Relaxed structures: P63/mmc MoTe2(0001) on Pnma BaCl2(001)

7 cells of MoTe2(0001) on 2 of BaCl2(001), with [1-540] along [1-10]; the film is strained by +0.4% and −3.7% in the plane and +1.4% along its normal. The learned potential PET-MAD placed the film on the substrate, for up to three pairs of terminations. DFT then relaxed up to 6 Å on each side of the interface, with the rest of the substrate held and the rest of the film rigid, and the same atoms of each slab alone.

The interface (16 Ba, 32 Cl, 28 Mo and 56 Te atoms), relaxed in r2SCAN+rVV10:
132
Lattice="4.7076 7.8231 0 -4.7076 7.8231 0 0 0 60.48" pbc="T T F"
Cl -1.181 7.705 7.543
Cl 3.527 7.705 7.543
Ba -3.536 5.918 8.222
Ba 1.172 5.918 8.222
Cl 1.17 2.825 8.284
Cl 1.17 10.649 8.284
Cl -1.18 4.966 9.851
Cl -1.18 12.789 9.851
Ba -1.19 9.741 10.135
Ba 3.517 9.741 10.135
Cl -3.536 7.586 10.797
Cl 1.172 7.586 10.797
Cl 1.179 3.673 12.233
Cl 1.179 11.496 12.233
Ba -1.177 5.859 12.745
Ba -1.177 13.682 12.745
Cl -1.177 8.948 13.212
Cl 3.531 8.948 13.212
Cl -3.531 6.699 14.516
Cl 1.177 6.699 14.516
Ba 1.177 1.964 14.984
Ba 1.177 9.787 14.984
Cl -1.177 4.143 15.479
Cl -1.177 11.966 15.479
Cl -1.177 8.054 16.96
Cl 3.531 8.054 16.96
Ba -3.531 5.876 17.456
Ba 1.177 5.876 17.456
Cl 1.177 2.787 17.924
Cl 1.177 10.61 17.924
Cl -1.177 5.036 19.227
Cl -1.177 12.859 19.227
Ba -1.177 9.77 19.695
Ba 3.531 9.771 19.695
Cl -3.529 7.582 20.209
Cl 1.176 7.587 20.213
Cl 1.174 3.657 21.609
Cl 1.177 11.467 21.609
Ba -1.172 13.66 22.242
Ba -1.192 5.829 22.251
Cl -1.184 8.857 22.599
Cl 3.541 8.866 22.598
Cl 1.175 6.663 24.149
Ba 1.183 2.005 24.232
Cl -3.549 6.726 24.153
Ba 1.18 9.766 24.219
Cl -1.207 3.852 24.697
Cl -1.136 11.698 24.674
Te -0.422 1.279 27.818
Te 0.274 4.649 27.81
Te -2.432 6.868 27.801
Te 0.915 7.99 27.823
Te -1.776 10.203 27.839
Te 1.579 11.347 27.816
Te -1.094 13.586 27.791
Mo 0.932 2.769 29.634
Mo -1.742 5 29.615
Mo 1.626 6.121 29.632
Mo -1.081 8.338 29.644
Mo 2.279 9.471 29.627
Mo -0.418 11.714 29.621
Mo 0.273 15.049 29.625
Te -0.426 1.281 31.44
Te 0.25 4.642 31.444
Te -2.441 6.859 31.448
Te -1.772 10.226 31.446
Te 1.592 11.347 31.432
Te -1.091 13.578 31.449
Te 0.928 7.99 31.451
Te 0.958 2.752 34.961
Te -1.732 4.987 34.961
Te 1.631 6.105 34.961
Te -1.059 8.34 34.961
Te 2.303 9.457 34.961
Te -0.387 11.693 34.961
Te 0.286 15.045 34.961
Mo -0.4 1.27 36.778
Mo 0.273 4.623 36.778
Mo -2.417 6.858 36.778
Mo 0.945 7.976 36.778
Mo -1.745 10.211 36.778
Mo 1.618 11.329 36.778
Mo -1.072 13.564 36.778
Te 0.957 2.751 38.597
Te -1.733 4.986 38.597
Te 1.629 6.104 38.597
Te -1.061 8.339 38.597
Te 2.302 9.456 38.597
Te -0.388 11.692 38.597
Te 0.284 15.044 38.597
Te -0.403 1.276 42.182
Te 0.269 4.629 42.182
Te -2.421 6.864 42.182
Te 0.942 7.982 42.182
Te -1.748 10.217 42.182
Te 1.614 11.334 42.182
Te -1.076 13.57 42.182
Mo 0.955 2.757 43.999
Mo -1.736 4.992 43.999
Mo 1.627 6.11 43.999
Mo -1.063 8.345 43.999
Mo 2.3 9.463 43.999
Mo -0.39 11.698 43.999
Mo 0.282 15.051 43.999
Te -0.402 1.276 45.816
Te 0.271 4.629 45.816
Te -2.419 6.864 45.816
Te 0.943 7.981 45.816
Te -1.747 10.217 45.816
Te 1.616 11.334 45.816
Te -1.074 13.569 45.816
Te 0.99 2.753 49.323
Te -1.7 4.988 49.323
Te 1.663 6.106 49.323
Te -1.027 8.341 49.323
Te 2.335 9.459 49.323
Te -0.355 11.694 49.323
Te 0.318 15.047 49.323
Mo -0.37 1.273 51.138
Mo 0.303 4.625 51.138
Mo -2.387 6.861 51.138
Mo 0.975 7.978 51.138
Mo -1.715 10.213 51.138
Mo 1.648 11.331 51.138
Mo -1.042 13.566 51.138
Te 0.989 2.753 52.949
Te -1.701 4.988 52.949
Te 1.662 6.106 52.949
Te -1.028 8.341 52.949
Te 2.334 9.458 52.949
Te -0.356 11.693 52.949
Te 0.317 15.046 52.949

The strained slab of P63/mmc MoTe2(0001) alone (28 Mo and 56 Te atoms), relaxed in r2SCAN+rVV10:
84
Lattice="4.7076 7.8231 0 -4.7076 7.8231 0 0 0 38.4" pbc="T T F"
Te -0.429 1.264 6.64
Te 0.243 4.616 6.64
Te -2.447 6.852 6.64
Te 0.915 7.969 6.64
Te -1.775 10.203 6.639
Te 1.588 11.323 6.64
Te -1.102 13.558 6.639
Mo 0.926 2.745 8.449
Mo -1.764 4.981 8.449
Mo 1.598 6.098 8.45
Mo -1.091 8.333 8.449
Mo -0.419 11.686 8.449
Mo 0.253 15.039 8.449
Mo 2.271 9.451 8.45
Te -0.432 1.264 10.265
Te 0.24 4.618 10.265
Te -2.449 6.852 10.265
Te 0.913 7.97 10.265
Te -1.777 10.204 10.265
Te 1.585 11.323 10.265
Te -1.104 13.557 10.265
Te 0.967 2.731 13.772
Te -1.723 4.967 13.772
Te 1.64 6.084 13.772
Te -1.05 8.319 13.772
Te 2.312 9.437 13.772
Te -0.378 11.672 13.772
Te 0.295 15.025 13.772
Mo -0.391 1.25 15.589
Mo 0.282 4.603 15.589
Mo -2.408 6.838 15.589
Mo 0.955 7.955 15.589
Mo -1.736 10.19 15.589
Mo 1.627 11.308 15.589
Mo -1.063 13.543 15.589
Te 0.966 2.73 17.408
Te -1.724 4.965 17.408
Te 1.639 6.083 17.408
Te -1.051 8.318 17.408
Te 2.311 9.436 17.408
Te -0.379 11.671 17.408
Te 0.294 15.024 17.408
Te -0.394 1.256 20.993
Te 0.278 4.608 20.993
Te -2.412 6.843 20.993
Te 0.951 7.961 20.993
Te -1.739 10.196 20.993
Te 1.623 11.314 20.993
Te -1.067 13.549 20.993
Mo 0.964 2.737 22.81
Mo -1.726 4.972 22.81
Mo 1.636 6.089 22.81
Mo -1.054 8.324 22.81
Mo 2.309 9.442 22.81
Mo -0.381 11.677 22.81
Mo 0.291 15.03 22.81
Te -0.392 1.255 24.627
Te 0.28 4.608 24.627
Te -2.41 6.843 24.627
Te 0.953 7.961 24.627
Te -1.737 10.196 24.627
Te 1.625 11.314 24.627
Te -1.065 13.549 24.627
Te 0.999 2.733 28.134
Te -1.691 4.968 28.134
Te 1.672 6.085 28.134
Te -1.018 8.32 28.134
Te 2.344 9.438 28.134
Te -0.346 11.673 28.134
Te 0.327 15.026 28.134
Mo -0.36 1.252 29.95
Mo 0.312 4.605 29.95
Mo -2.378 6.84 29.95
Mo 0.985 7.958 29.95
Mo -1.705 10.193 29.95
Mo 1.657 11.31 29.95
Mo -1.033 13.545 29.95
Te 0.998 2.732 31.761
Te -1.692 4.967 31.761
Te 1.671 6.085 31.761
Te -1.019 8.32 31.761
Te 2.344 9.438 31.761
Te -0.347 11.673 31.761
Te 0.326 15.026 31.761
